Relaxed structures: P4/mbm Hf3Si2(110) on Fm-3m CaO(100)

3 cells of Hf3Si2(110) on 9 of CaO(100), with [1-11] along [011]; the film is strained by −0.3% and −4.0% in the plane and +1.6% along its normal. The learned potential PET-MAD placed the film on the substrate, for up to three pairs of terminations. DFT then relaxed up to 6 Å on each side of the interface, with the rest of the substrate held and the rest of the film rigid, and the same atoms of each slab alone.

The strained slab of P4/mbm Hf3Si2(110) alone (54 Hf and 36 Si atoms), relaxed in r2SCAN+rVV10:
90
Lattice="-10.1675 0 0 -3.3892 -10.1675 0 0 0 28" pbc="T T F"
Si -10.73 -8.455 6.857
Si -9.6 -5.065 6.857
Si -8.47 -1.676 6.857
Si -7.298 -9.717 7.987
Hf -12.89 -9.562 7.959
Hf -8.57 -7.348 7.959
Si -3.994 -7.192 7.987
Si -6.168 -6.327 7.987
Hf -11.76 -6.172 7.959
Hf -7.44 -3.958 7.959
Si -2.864 -3.804 7.987
Si -5.039 -2.938 7.987
Hf -10.631 -2.783 7.959
Hf -6.31 -0.569 7.959
Si -1.735 -0.414 7.987
Si -10.73 -8.454 9.231
Si -9.6 -5.065 9.231
Si -8.47 -1.676 9.231
Hf -5.646 -8.455 9.712
Hf -4.516 -5.066 9.713
Hf -3.387 -1.677 9.713
Hf -8.468 -9.305 10.511
Hf -2.824 -7.604 10.511
Hf -7.339 -5.916 10.511
Hf -1.694 -4.215 10.511
Hf -6.209 -2.526 10.511
Hf -0.565 -0.826 10.511
Hf -11.295 -10.149 11.236
Hf -10.165 -6.76 11.236
Hf -9.036 -3.37 11.236
Si -6.211 -10.149 11.762
Si -5.081 -6.76 11.762
Si -3.951 -3.371 11.762
Hf -4.079 -9.031 12.999
Si -9.621 -8.891 12.999
Si -11.841 -8.016 13
Hf -7.213 -7.879 12.997
Hf -2.949 -5.642 12.999
Si -8.491 -5.502 12.999
Si -10.711 -4.626 13
Hf -6.083 -4.49 12.997
Hf -1.819 -2.253 12.999
Si -7.361 -2.112 12.999
Si -9.581 -1.237 13
Hf -4.954 -1.101 12.997
Si -6.212 -10.15 14.238
Si -5.082 -6.76 14.238
Si -3.952 -3.371 14.238
Hf -11.294 -10.15 14.743
Hf -10.164 -6.761 14.743
Hf -9.034 -3.372 14.743
Hf -8.47 -9.303 15.51
Hf -2.821 -7.605 15.509
Hf -7.341 -5.914 15.51
Hf -1.691 -4.216 15.509
Hf -6.211 -2.525 15.51
Hf -0.561 -0.827 15.509
Hf -5.647 -8.454 16.265
Hf -4.517 -5.064 16.265
Hf -3.388 -1.675 16.265
Si -10.729 -8.455 16.768
Si -9.6 -5.066 16.768
Si -8.47 -1.677 16.768
Si -7.331 -9.713 17.999
Hf -12.866 -9.568 18.006
Hf -8.594 -7.341 18.006
Si -3.961 -7.194 17.996
Si -6.201 -6.323 17.999
Hf -11.736 -6.178 18.006
Hf -7.464 -3.952 18.006
Si -2.832 -3.805 17.996
Si -5.072 -2.934 17.999
Hf -10.607 -2.789 18.006
Hf -6.334 -0.563 18.006
Si -1.702 -0.416 17.996
Si -10.73 -8.455 19.217
Si -9.6 -5.066 19.217
Si -8.47 -1.677 19.217
Hf -5.647 -8.455 19.652
Hf -4.518 -5.066 19.652
Hf -3.388 -1.677 19.652
Hf -8.45 -9.302 20.523
Hf -2.84 -7.609 20.522
Hf -7.321 -5.913 20.523
Hf -1.71 -4.219 20.522
Hf -6.191 -2.524 20.523
Hf -0.581 -0.83 20.522
Hf -11.298 -10.146 21.144
Hf -10.168 -6.757 21.144
Hf -9.038 -3.368 21.144
